Relaxed structures: amorphous SiO2/HfO2 with an oxide layer of 75% Tb and 25% Te

Each slab has the added oxide between SiO2 below and HfO2 above. Learned potentials melted, quenched and relaxed it. DFT then relaxed only its middle, for up to 12 steps.

A slab (Hf24O109Si24Tb6Te2), relaxed in r2SCAN:
165
Lattice="10.5 0 0 0 10.5 0 0 0 30" pbc="T T F"
O 3.003 5.303 5.472
O 2.218 7.992 5.505
O 0.328 6.162 5.705
O 0.389 10.054 5.742
O 3.007 0.001 6.035
O 3.948 2.685 6.026
Si 1.937 6.441 6.01
O 8.006 0.011 6.163
O 9.13 8.247 6.231
Si 4.059 4.326 6.318
O 5.602 4.932 6.252
Si 1.809 9.397 6.267
O 8.254 5.712 6.47
Si 9.46 9.825 6.526
Si 9.542 6.713 6.583
Si 3.913 1.186 6.744
O 5.473 0.71 6.9
Si 6.841 5.403 7.249
Si 6.946 0.243 7.406
O 2.064 6.485 7.635
O 3.537 4.511 7.799
O 1.465 8.93 7.83
O 9.767 10.467 8.016
O 6.519 6.773 8.073
O 10.076 6.903 8.11
O 3.166 1.264 8.19
O 7.048 4.171 8.305
O 6.835 9.361 8.276
O 7.665 1.368 8.358
Si 1.074 7.456 8.471
Si 9.141 1.09 9.032
Si 6.793 7.977 9.132
O 10.055 2.446 9.268
Si 3.151 4.493 9.324
O 1.541 4.203 9.439
Si 3.39 1.653 9.779
Si 7.239 3.921 9.903
O 3.917 3.215 9.961
O 8.756 4.546 10.043
O 1.239 7.277 10.047
O 8.116 7.664 10.049
Si 0.795 2.959 10.132
O 3.488 5.874 10.075
O 5.62 8.32 10.218
O 1.858 1.789 10.448
O 9.129 0.366 10.458
O 7.17 2.448 10.472
O 4.385 0.72 10.556
Si 2.496 6.812 10.97
O 6.436 4.781 11.097
O 3.184 8.243 11.305
Si 9.316 4.629 11.519
Si 8.766 7.52 11.531
O 0.206 3.674 11.582
Si 4.768 8.409 11.599
Tb 6.173 1.065 11.789
O 9.666 6.178 11.8
O 9.723 8.768 11.892
Si 9.385 10.37 11.959
O 2.064 5.938 12.256
O 5.057 7.022 12.41
Si 6.702 4.151 12.621
O 0.189 0.563 12.652
O 8.376 4.012 12.679
O 7.611 7.496 12.658
O 5.112 9.597 12.657
O 8.033 0.136 12.766
O 5.898 2.836 12.996
Tb 1.443 4.285 13.427
Si 6.307 6.889 13.392
O 6.43 5.321 13.747
Si 0.856 0.539 14.149
O 2.112 10.001 14.291
O 1.358 2.087 14.447
Te 1.399 7.771 14.449
O 3.187 7.482 14.598
O 0.859 5.818 14.77
O 6.076 7.747 14.758
Tb 4.359 9.396 14.822
Te 8.36 9.48 15.09
O 10.101 10.341 15.098
O 8.918 7.711 15.362
O 5.045 0.852 15.834
O 1.124 7.951 16.403
Tb 2.468 2.187 16.498
Tb 10.117 6.117 16.635
O 1.558 0.299 16.833
O 8.061 5.333 16.796
Tb 6.659 7.112 16.781
O 4.654 8.525 16.936
O 7.721 9.41 16.932
Si 5.755 1.716 17.007
O 7.211 2.456 17.035
O 1.061 3.846 16.988
O 4.666 2.936 17.319
Hf 1.075 9.342 17.953
Hf 7.962 3.939 18.268
O 9.546 7.761 18.294
O 5.745 0.651 18.384
O 6.071 5.474 18.521
O 2.485 2.343 18.658
O 9.909 5.215 18.678
Hf 4.671 9.256 18.713
O 9.981 10.392 18.709
O 6.511 8.175 18.834
O 2.83 5.056 18.888
Hf 8.32 9.201 18.938
O 2.796 9.949 18.899
O 9.485 2.755 19.003
Hf 0.986 3.838 19.004
Hf 4.589 3.998 19.1
O 6.574 3.154 19.547
O 1.221 7.658 19.618
O 4.338 7.696 19.968
Hf 9.857 6.633 20.124
Hf 2.702 1.127 20.239
Hf 6.394 6.606 20.239
Hf 9.965 1.242 20.268
Hf 6.088 1.402 20.319
Hf 2.734 6.529 20.261
O 4.341 2.501 20.437
O 7.97 0.317 20.485
O 8.281 7.931 20.535
O 1.035 2.482 20.582
O 8.026 5.371 20.566
O 0.995 5.289 20.727
O 4.612 10.478 20.697
O 4.684 5.296 20.756
O 1.033 10.483 20.785
O 2.794 1.198 22.375
O 6.291 1.199 22.372
O 9.792 1.2 22.373
O 2.794 6.446 22.359
O 6.298 6.449 22.358
O 9.801 6.446 22.356
O 2.798 3.916 22.558
O 6.296 3.919 22.551
O 9.796 3.918 22.556
O 2.796 9.171 22.563
O 6.295 9.172 22.567
O 9.797 9.172 22.561
Hf 1.047 5.033 22.839
Hf 4.546 5.035 22.838
Hf 8.046 5.037 22.837
Hf 1.046 10.287 22.855
Hf 4.545 10.288 22.859
Hf 8.046 10.288 22.856
Hf 2.795 7.694 23.947
Hf 6.296 7.697 23.948
Hf 9.798 7.695 23.944
Hf 2.796 2.451 23.957
Hf 6.295 2.454 23.952
Hf 9.794 2.452 23.955
O 1.042 1.153 24.329
O 4.547 1.156 24.332
O 8.044 1.158 24.328
O 1.046 6.397 24.315
O 4.549 6.403 24.31
O 8.049 6.404 24.31
O 1.046 3.596 24.372
O 4.547 3.6 24.373
O 8.043 3.602 24.371
O 1.046 8.84 24.376
O 4.543 8.843 24.382
O 8.049 8.844 24.377

A slab (Hf24O109Si24Tb6Te2), relaxed in r2SCAN:
165
Lattice="10.5 0 0 0 10.5 0 0 0 29" pbc="T T F"
O 2.867 2.865 5.128
O 5.545 3.432 5.095
O 0.218 3.483 5.09
O 0.972 0.906 5.227
O 7.656 1.917 5.164
O 0.403 8.743 5.284
O 8.999 10.304 5.283
O 10.279 6.094 5.401
O 8.203 4.44 5.5
Si 1.363 2.436 5.617
Si 7.058 3.302 5.712
O 2.228 7.192 5.813
Si 0.024 10.211 5.805
Si 9.795 4.607 5.851
Si 7.805 0.562 6.029
Si 4.264 2.882 5.974
Si 0.621 7.326 6.024
O 6.435 10.212 6.024
O 4.045 9.175 6.274
O 4.459 1.349 6.503
Si 3.308 7.849 6.822
Si 5.028 10.358 6.807
O 4.31 6.599 7.112
O 1.403 2.57 7.239
O 4.238 3.925 7.232
O 6.815 3.069 7.283
O 0.079 10.281 7.442
O 10.083 4.404 7.462
O 8.265 0.832 7.574
O 2.075 5.135 7.644
O 0.199 7.421 7.608
Si 3.682 5.298 7.866
Si 1.043 3.939 8.038
O 2.537 8.238 8.211
O 5.268 10.115 8.386
Si 9.358 0.05 8.495
Si 6.949 3.425 8.852
Si 1.109 7.852 8.929
O 8.696 9.22 9.058
O 6.75 4.991 9.222
O 8.434 3.085 9.4
O 3.935 5.607 9.432
O 0.682 3.368 9.539
O 5.883 2.462 9.6
O 9.946 1 9.65
O 1.132 6.465 9.855
Si 5.206 9.676 9.932
Si 9.789 2.556 9.998
O 0.813 8.967 10.036
O 4.443 8.259 10.088
O 7.898 7.157 10.324
O 3.342 2.695 10.448
Si 8.081 8.759 10.493
Si 7.086 5.8 10.626
Si 4.288 6.724 10.572
O 6.642 9.491 10.599
Si 4.785 2.039 10.698
O 4.554 0.427 10.751
O 5.64 6.213 11.284
Si 1.546 6.201 11.394
O 10.022 2.628 11.586
Hf 1.764 2.764 11.619
O 7.87 4.855 11.626
O 3.069 6.716 11.642
O 8.918 9.274 11.739
O 1.351 4.699 11.832
O 5.428 2.553 12.145
Tb 0.49 9.487 12.132
O 1.466 0.94 12.416
O 0.62 7.097 12.462
Tb 8.793 3.666 13.046
O 2.906 2.945 13.257
Te 4.769 3.523 13.66
O 8.775 7.216 13.692
Si 10.244 6.636 13.781
O 10.172 5.04 14.036
O 1.894 9.201 14.225
O 6.82 3.683 14.267
Tb 2.542 0.937 14.416
Te 7.869 8.787 14.597
O 9.553 9.639 14.621
O 4.708 2.06 14.801
O 8.811 2.338 15.067
O 0.563 7.098 15.153
Si 1.772 8.241 15.515
Si 7.621 3.29 15.64
O 7.358 10.328 15.879
O 3.691 0.065 16.08
O 1.152 0.992 16.115
O 2.986 7.326 16.09
O 7.887 7.688 16.163
O 8.332 4.565 16.337
Tb 0.056 5.064 16.296
Tb 9.471 0.56 16.417
O 1.705 3.739 16.481
Tb 5.641 0.862 16.568
O 6.713 2.807 16.892
O 1.387 8.936 16.983
Hf 2.373 0.308 17.535
O 9.226 2.433 18.015
O 1.376 5.845 18.046
O 9.266 9.25 18.034
O 3.462 2.146 18.117
O 3.932 5.603 18.092
Hf 2.748 7.407 18.118
Hf 8.036 7.58 18.144
Hf 2.539 4.048 18.173
O 9.339 5.78 18.18
O 3.567 9.263 18.343
Hf 7.871 4.084 18.39
O 6.829 5.892 18.642
O 5.802 0.651 18.805
O 6.532 8.509 18.93
O 0.911 0.558 19.049
O 6.21 3.628 19.488
O 1.028 3.824 19.521
O 1.185 7.744 19.605
Hf 4.805 2.143 19.697
Hf 10.227 2.197 19.691
Hf 5.15 5.545 19.676
Hf 0.099 5.914 19.7
Hf 4.995 9.387 19.7
Hf 10.323 9.354 19.679
O 4.088 7.383 20.049
O 9.138 7.507 20.119
O 3.77 3.997 20.158
O 9 3.983 20.158
O 3.764 0.503 20.314
O 9.157 0.498 20.268
O 5.009 2.237 21.828
O 10.26 2.237 21.83
O 5.012 5.739 21.83
O 10.262 5.738 21.831
O 5.012 9.237 21.83
O 10.261 9.237 21.829
O 2.483 2.235 22.024
O 7.733 2.235 22.023
O 2.482 5.734 22.025
O 7.734 5.734 22.025
O 2.483 9.233 22.025
O 7.733 9.234 22.025
Hf 3.596 0.484 22.312
Hf 8.847 0.484 22.312
Hf 3.597 3.984 22.313
Hf 8.848 3.984 22.313
Hf 3.598 7.484 22.314
Hf 8.847 7.485 22.314
Hf 1.011 2.233 23.413
Hf 6.26 2.233 23.413
Hf 1.011 5.733 23.416
Hf 6.262 5.733 23.415
Hf 1.012 9.231 23.415
Hf 6.261 9.232 23.413
O 2.156 0.482 23.836
O 4.965 0.488 23.786
O 7.406 0.482 23.836
O 10.215 0.486 23.787
O 2.157 3.983 23.839
O 4.965 3.987 23.785
O 7.407 3.983 23.838
O 10.215 3.987 23.787
O 2.156 7.481 23.838
O 4.964 7.487 23.789
O 7.406 7.482 23.837
O 10.214 7.488 23.789

A slab (Hf24O109Si24Tb6Te2), relaxed in r2SCAN:
165
Lattice="10.5 0 0 0 10.5 0 0 0 29" pbc="T T F"
O 1.528 5.65 5.041
O 10.086 7.745 5.14
O 2.357 2.89 5.242
O 7.409 8.107 5.229
O 4.692 8.739 5.182
O 2.846 0.21 5.29
O 0.362 1.265 5.316
O 3.949 4.829 5.666
Si 0.961 7.053 5.722
O 2.122 8.178 5.661
O 8.904 10.155 5.71
Si 1.901 1.433 5.804
Si 2.369 4.428 5.796
O 8.444 2.309 5.942
Si 8.849 8.543 5.862
Si 3.306 9.261 5.888
O 6.804 4.389 5.955
Si 5.981 8.136 5.992
Si 9.491 1.085 6.162
Si 5.364 5.053 6.436
O 5.612 6.641 6.475
Si 8.04 3.655 6.765
O 9.398 4.539 7.017
O 0.579 6.617 7.24
O 1.598 4.3 7.251
O 6.166 9.104 7.3
O 1.927 1.31 7.437
O 8.875 8.168 7.436
O 3.611 9.394 7.488
O 9.86 1.13 7.749
Si 0.256 5.11 7.755
O 5.057 4.369 7.867
O 7.438 3.297 8.242
Si 4.966 9.235 8.379
Si 0.757 1.27 8.553
O 7.379 6.886 8.893
O 4.755 7.645 8.893
Si 8.518 8.044 8.969
Si 6.082 3.858 9.081
O 0.06 5.139 9.356
O 0.991 2.525 9.527
O 0.831 10.423 9.488
Si 5.94 6.85 9.605
O 7.868 9.351 9.67
O 5.351 10.081 9.671
O 9.695 7.52 9.934
O 5.927 5.301 10.063
O 5.846 2.759 10.183
Si 10.227 6.124 10.602
Si 6.57 9.506 10.64
O 6.159 7.859 10.957
Si 1.358 2.638 11.113
Si 0.943 10.232 11.097
O 2.784 3.406 11.402
O 1.042 6.479 11.469
O 1.9 8.984 11.51
O 9.085 5.565 11.622
O 1.581 1.109 11.672
O 0.135 3.334 11.829
O 9.984 9.991 11.781
O 6.709 10.396 11.905
Tb 6.443 2.018 12.134
Tb 7.285 6.513 12.36
Si 1.522 7.699 12.448
Si 3.481 3.223 12.868
O 4.525 2.047 13.037
O 8.256 8.25 12.971
O 6.88 4.198 13.071
Si 9.554 9.156 13.129
Tb 9.427 3.984 13.36
O 4.259 4.632 13.376
O 2.703 7.169 13.389
O 0.309 8.162 13.435
O 8.23 2.01 13.634
O 2.198 3.174 13.888
Si 5.731 4.637 14.163
O 6.349 6.183 14.373
O 9.482 10.222 14.363
O 0.098 5.32 14.712
Si 9.049 1.226 14.788
O 10.416 2.301 14.767
Tb 2.352 5.487 14.916
Te 4.209 8.302 14.873
Te 1.679 1.973 15.513
O 4.136 6.563 15.533
O 5.531 3.88 15.569
O 2.802 9.12 15.75
O 8.652 7.853 16.086
O 8.562 1.336 16.311
O 2.401 3.56 16.263
Hf 6.898 6.757 16.297
O 5.671 8.494 16.251
O 8.316 5.187 16.355
Hf 10.03 6.325 16.363
O 1.411 7.011 16.475
O 0.775 2.043 17.307
Tb 8.928 3.18 17.395
Hf 5.166 3.79 17.562
O 6.054 5.602 17.704
Hf 2.03 8.568 17.687
O 0.211 9.809 17.8
O 0.215 4.763 17.856
Hf 8.765 9.043 17.878
O 7.033 10.114 17.94
O 3.451 4.927 18.023
O 3.793 7.611 18.001
O 3.568 10.066 18.016
O 6.82 2.933 18.196
O 9.778 7.295 18.328
O 7.232 7.65 18.295
O 3.879 2.397 18.388
Hf 1.976 3.515 18.366
Hf 5.353 8.911 18.393
O 9.242 2.08 19.241
Hf 0.163 0.69 19.403
O 1.729 7.271 19.359
Tb 7.225 1.142 19.458
Hf 0.108 5.98 19.545
Hf 3.57 6.285 19.507
Hf 3.4 0.79 19.558
Hf 6.82 6.067 19.581
O 1.71 2.039 19.726
O 8.698 5.174 19.93
O 5.314 7.462 19.926
O 8.938 9.967 19.858
O 1.8 4.786 20.019
O 5.274 4.799 20
O 1.827 10.01 20.002
O 5.255 10.337 19.969
O 0.039 0.765 21.656
O 3.539 0.763 21.658
O 7.042 0.766 21.657
O 0.042 6.013 21.655
O 3.54 6.014 21.653
O 7.04 6.016 21.655
O 0.044 3.487 21.852
O 3.542 3.487 21.853
O 7.042 3.489 21.851
O 0.046 8.738 21.854
O 3.543 8.737 21.853
O 7.042 8.739 21.852
Hf 1.793 4.602 22.14
Hf 5.292 4.602 22.139
Hf 8.793 4.602 22.138
Hf 1.795 9.852 22.143
Hf 5.293 9.853 22.142
Hf 8.794 9.852 22.14
Hf 0.043 2.015 23.241
Hf 3.543 2.017 23.242
Hf 7.043 2.017 23.241
Hf 0.044 7.266 23.24
Hf 3.542 7.264 23.24
Hf 7.041 7.266 23.24
O 1.79 0.724 23.612
O 5.292 0.724 23.612
O 8.793 0.72 23.613
O 1.795 5.973 23.609
O 5.291 5.973 23.61
O 8.791 5.97 23.61
O 1.793 3.165 23.67
O 5.293 3.164 23.667
O 8.793 3.161 23.663
O 1.793 8.414 23.672
O 5.292 8.413 23.668
O 8.793 8.41 23.663

A slab (Hf24O109Si24Tb6Te2), relaxed in r2SCAN:
165
Lattice="10.5 0 0 0 10.5 0 0 0 30" pbc="T T F"
O 2.196 9.582 5.468
O 3.457 1.497 5.607
O 4.907 9.695 5.627
O 2.229 6.995 5.753
O 3.56 4.339 5.851
O 10.252 8.343 5.984
Si 3.481 10.419 6.038
Si 1.383 8.343 6.187
O 7.583 8.795 6.238
Si 3.714 2.834 6.537
Si 2.72 5.62 6.517
O 10.402 2.577 6.748
Si 6.082 9.27 6.703
O 9.355 0.16 6.823
O 1.267 4.969 6.838
Si 9.071 9.065 6.894
O 5.261 2.635 7.058
O 6.335 0.138 7.518
Si 0.986 3.529 7.512
Si 9.438 1.567 7.604
O 2.467 2.821 7.634
O 5.471 8.047 7.567
O 3.37 10.364 7.679
O 7.912 2.169 7.757
O 3.667 6.087 7.763
O 1.453 8.596 7.793
Si 6.341 1.71 7.874
O 9.073 8.654 8.483
Si 4.519 7.212 8.576
Si 2.511 9.425 8.697
O 0.241 3.894 8.885
O 10.253 1.353 8.998
O 9.43 6.233 9.224
O 3.45 8.221 9.287
O 6.119 2.012 9.453
O 8.024 4.005 9.649
Si 9.528 4.666 9.725
O 5.558 6.677 9.68
Si 9.297 7.723 9.775
O 1.657 10.197 9.804
Si 0.518 0.755 10.293
Si 6.913 3.063 10.412
O 7.909 7.901 10.571
O 0.074 7.984 10.764
Si 6.408 7.382 10.887
O 5.713 3.898 11.105
O 9.799 0.133 11.175
O 1.407 1.788 11.181
O 9.821 4.589 11.323
O 7.761 2.196 11.526
O 5.609 8.639 11.492
O 6.588 6.178 11.929
Te 7.993 0.32 11.955
O 2.375 7.544 12.193
Si 0.783 7.76 12.216
Si 5.571 4.986 12.3
Si 2.198 1.536 12.601
O 4.09 5.616 12.572
O 2.73 0.033 12.92
Si 9.872 4.987 12.889
O 0.082 6.445 12.896
O 3.26 2.638 13.071
Si 5.769 8.939 13.131
Si 3.423 6.943 13.325
O 0.346 8.841 13.347
O 5.745 0.035 13.385
O 7.219 8.372 13.524
O 8.719 0.597 13.582
O 6.113 4.328 13.646
O 0.15 3.883 13.735
O 8.513 5.398 13.737
O 1.027 1.549 13.77
O 4.507 8.068 13.757
Tb 9.098 7.726 14.454
Hf 9.773 2.086 14.65
O 7.991 2.95 14.591
Tb 2.411 4.176 14.568
Si 7.432 4.441 14.595
O 2.607 6.353 14.58
Hf 1.553 10.091 14.565
Tb 4.714 1.506 14.783
O 4.289 3.604 15.42
O 10.369 0.237 15.573
O 2.882 0.74 15.787
O 7.054 5.059 16.028
O 2.032 8.864 16.043
O 10.107 6.685 16.111
O 8.433 8.885 16.141
O 10.073 2.853 16.406
O 5.665 1.743 16.721
O 1.683 4.338 16.68
Hf 5.338 4.105 16.997
Tb 1.637 6.848 17.012
Te 9.166 10.209 17.24
O 4.458 5.868 17.314
Si 0.765 3.229 17.422
Hf 2.328 10.418 17.556
Tb 8.638 6.742 17.824
O 0.41 9.613 17.89
O 1.294 1.749 17.985
O 4.087 3.205 18.395
O 6.773 3.355 18.433
O 3.167 8.367 18.504
O 8.704 8.875 18.603
Hf 5.538 1.602 18.718
O 6.543 7.453 18.664
O 3.903 0.34 18.807
O 0.177 3.74 18.849
O 0.206 7.053 18.799
Hf 4.647 6.794 19.034
O 6.68 0.12 19.342
O 2.723 5.599 19.626
O 8.597 5.439 19.651
O 9.59 0.324 19.938
O 1.623 0.073 20.021
Hf 0.259 1.879 19.999
Hf 7.117 8.88 20.039
Hf 0.017 9.027 19.966
O 5.399 5.246 20.099
Hf 3.683 3.954 20.195
Hf 7.31 4.078 20.2
Tb 0.371 5.453 20.274
Hf 3.275 9.431 20.272
O 5.127 8.302 20.619
O 5.397 2.653 20.667
O 1.931 2.89 20.745
O 8.93 2.852 20.719
O 1.795 8.097 20.765
O 8.885 8.062 20.8
O 0.114 9.346 22.337
O 3.611 9.345 22.336
O 7.113 9.346 22.338
O 0.114 4.098 22.355
O 3.614 4.097 22.356
O 7.116 4.099 22.355
O 0.116 1.575 22.546
O 3.619 1.572 22.545
O 7.117 1.575 22.547
O 0.115 6.82 22.538
O 3.616 6.82 22.539
O 7.115 6.82 22.538
Hf 1.867 2.689 22.841
Hf 5.367 2.689 22.842
Hf 8.866 2.69 22.841
Hf 1.865 7.937 22.821
Hf 5.366 7.937 22.821
Hf 8.866 7.936 22.821
Hf 0.116 0.1 23.924
Hf 3.616 0.098 23.924
Hf 7.117 0.1 23.926
Hf 0.115 5.356 23.934
Hf 3.615 5.357 23.935
Hf 7.115 5.357 23.936
O 1.863 4.064 24.31
O 5.365 4.065 24.31
O 8.864 4.064 24.31
O 1.867 9.312 24.29
O 5.364 9.311 24.288
O 8.868 9.309 24.289
O 5.368 1.249 24.363
O 8.867 1.249 24.363
O 1.867 1.25 24.361
O 1.864 6.506 24.355
O 5.365 6.507 24.356
O 8.865 6.506 24.356

A slab (Hf24O109Si24Tb6Te2), relaxed in r2SCAN:
165
Lattice="10.5 0 0 0 10.5 0 0 0 30" pbc="T T F"
O 2.8 1.732 5.463
O 3.78 4.45 5.556
O 2.109 9.531 5.696
O 5.702 6.305 5.811
O 2.849 6.98 5.888
Si 3.501 2.99 6.245
Si 4.111 5.93 6.207
O 8.087 7.658 6.282
Si 2.239 0.499 6.394
Si 1.842 8.138 6.537
O 0.204 7.961 6.594
O 4.866 2.257 6.736
O 8.111 5.045 6.684
Si 7.133 6.383 6.683
O 0.777 1.049 6.821
O 9.102 10.183 6.799
O 8.94 2.442 7.108
Si 9.228 8.556 7.051
Si 9.775 1.052 7.408
O 2.535 3.349 7.51
O 3.264 0.193 7.675
Si 8.142 3.76 7.709
O 4.159 5.885 7.831
O 6.579 3.515 7.987
O 2.259 8.384 8.106
Si 5.511 2.351 8.21
O 6.653 6.576 8.226
O 4.837 8.443 8.24
O 8.918 8.432 8.642
Si 3.508 9.333 8.569
Si 5.133 6.892 8.674
O 6.283 1.079 8.855
O 9.939 0.973 9.028
Si 2.794 3.078 9.079
O 8.663 4.085 9.22
O 4.367 2.756 9.278
O 1.799 2.018 9.694
O 2.537 4.536 9.756
O 4.638 6.478 10.147
Si 8.135 8.572 10.068
O 6.588 8.186 10.249
O 3.351 9.406 10.211
Si 0.411 1.363 10.284
Si 6.957 0.892 10.392
O 8.064 10.195 10.443
Si 7.93 3.917 10.654
Si 3.419 5.49 10.672
O 7.631 2.308 10.843
O 6.465 4.607 10.769
O 1.014 10.452 10.854
O 8.987 7.544 11.015
O 2.541 6.699 11.224
O 5.748 0.492 11.447
O 10.323 2.149 11.517
Si 2.276 9.748 11.475
O 8.797 4.81 11.71
O 4.077 4.609 11.838
Tb 5.142 8.405 11.77
Si 9.218 6.355 12.107
Si 5.671 4.796 12.191
O 0.301 6.209 12.357
O 1.66 8.598 12.419
Si 1.654 6.993 12.529
O 3.419 10.35 12.486
Te 4.394 1.55 12.664
O 5.846 6.313 12.763
O 6.002 3.532 13.117
O 8.617 6.804 13.501
Tb 10.379 1.962 13.723
O 5.882 8.806 13.686
O 2.416 1.93 13.831
O 2.446 6.501 13.834
O 5.291 1.148 14.22
O 10.296 10.47 14.265
Hf 6.907 7.182 14.407
O 2.83 4.187 15.056
Tb 6.608 3.062 15.171
Si 2.283 5.698 15.242
O 8.751 2.422 15.305
Si 2.363 2.663 15.27
O 6.939 5.358 15.346
O 7.928 8.809 15.39
O 0.668 5.484 15.514
Tb 5.915 9.839 15.748
O 0.845 2.495 15.782
Hf 9.627 9.587 15.819
O 5.747 7.602 16.125
O 3.067 6.511 16.344
O 0.229 8.014 16.257
O 3.759 9.8 16.374
O 3.32 2.013 16.457
O 5.119 3.956 16.513
O 6.334 1.395 16.734
Te 9.943 6.064 16.842
Hf 5.75 5.822 16.956
Hf 9.697 2.342 17.138
Si 3.246 0.563 17.226
Tb 2.179 8.283 17.301
O 9.629 0.303 17.408
O 9.974 4.293 17.587
O 1.798 0.103 17.698
Hf 4.267 3.291 18.22
O 7.245 5.534 18.217
O 0.645 6.309 18.332
O 7.003 9.754 18.25
O 4.27 0.841 18.493
O 4.372 5.4 18.47
Hf 6.718 1.238 18.641
O 8.162 2.641 18.597
O 0.261 2.119 18.937
O 2.579 3.418 18.977
O 3.385 8.199 19.11
O 0.729 8.756 19.088
Hf 0.423 0.22 19.437
O 5.819 2.969 19.432
Tb 0.722 4.101 19.656
Hf 7.423 4.392 19.789
O 8.856 7.686 19.901
Hf 4.165 6.536 20.047
Hf 7.413 8.981 20.039
Hf 4.108 9.816 20.029
Hf 0.211 7.241 20.131
O 5.555 8.124 20.217
O 9.107 0.003 20.37
O 9.294 5.203 20.431
O 2.271 0.132 20.468
O 5.919 0.213 20.451
O 2.146 5.985 20.491
O 5.855 5.471 20.561
O 0.496 4.078 22.11
O 3.997 4.077 22.106
O 7.497 4.076 22.108
O 0.496 9.327 22.106
O 3.997 9.325 22.107
O 7.496 9.326 22.108
O 0.497 1.354 22.304
O 3.997 1.353 22.302
O 7.497 1.353 22.304
O 0.498 6.605 22.3
O 3.997 6.603 22.304
O 7.498 6.603 22.304
Hf 2.246 0.241 22.589
Hf 5.747 0.24 22.591
Hf 9.246 0.242 22.591
Hf 2.246 5.491 22.592
Hf 5.747 5.491 22.592
Hf 9.248 5.49 22.591
Hf 0.497 2.827 23.692
Hf 3.997 2.826 23.69
Hf 7.497 2.828 23.692
Hf 0.497 8.076 23.69
Hf 3.997 8.077 23.691
Hf 7.499 8.075 23.691
O 2.246 1.68 24.114
O 5.747 1.681 24.116
O 9.247 1.682 24.116
O 2.25 4.121 24.064
O 5.743 4.121 24.065
O 9.244 4.123 24.066
O 2.246 6.93 24.116
O 5.748 6.93 24.116
O 9.25 6.93 24.116
O 2.245 9.371 24.062
O 5.747 9.371 24.064
O 9.246 9.371 24.064
